Relaxed structures from a DFT study of gaseous SnH3Et; name: ethyltrihydridotin

They can include metastable forms and fragments. An ion may have rearranged or come apart. Learned potentials proposed many of the starting structures.

The neutral form of SnH3Et (2 C, 8 H and 1 Sn atoms, singlet), relaxed in ωB97X-D3(BJ):
11
pbc="F F F"
Sn 0.461 -1.523 -0.151
H -0.984 -2.291 0.333
H 1.785 -2.351 0.532
H 0.574 -1.601 -1.852
C -0.766 1.28 -0.144
C 0.417 0.524 0.464
H -0.782 2.326 0.175
H -0.725 1.271 -1.237
H -1.719 0.832 0.15
H 0.374 0.549 1.556
H 1.364 0.985 0.174

The cation of SnH3Et (2 C, 8 H and 1 Sn atoms, charge +1, doublet), relaxed in ωB97X-D3(BJ):
11
pbc="F F F"
Sn 0.288 -1.591 0.856
H -0.669 -2.421 -0.314
H 2.095 -1.145 -0.759
H 1.582 -1.402 -1.254
C -0.678 0.982 -0.381
C -0.118 0.546 0.965
H -0.957 2.039 -0.309
H 0.054 0.897 -1.186
H -1.579 0.431 -0.66
H -0.832 0.627 1.789
H 0.812 1.037 1.253

The anion of SnH3Et (2 C, 8 H and 1 Sn atoms, charge -1, doublet), relaxed in ωB97X-D3(BJ):
11
pbc="F F F"
Sn 0.681 -1.618 -0.309
H -0.92 -2.221 0.11
H 1.547 -2.175 1.285
H 0.267 -1.125 -2.092
C -0.76 1.168 -0.108
C 0.514 0.471 0.368
H -0.808 2.229 0.183
H -0.845 1.116 -1.198
H -1.648 0.673 0.301
H 0.574 0.473 1.461
H 1.397 1.007 -0.002
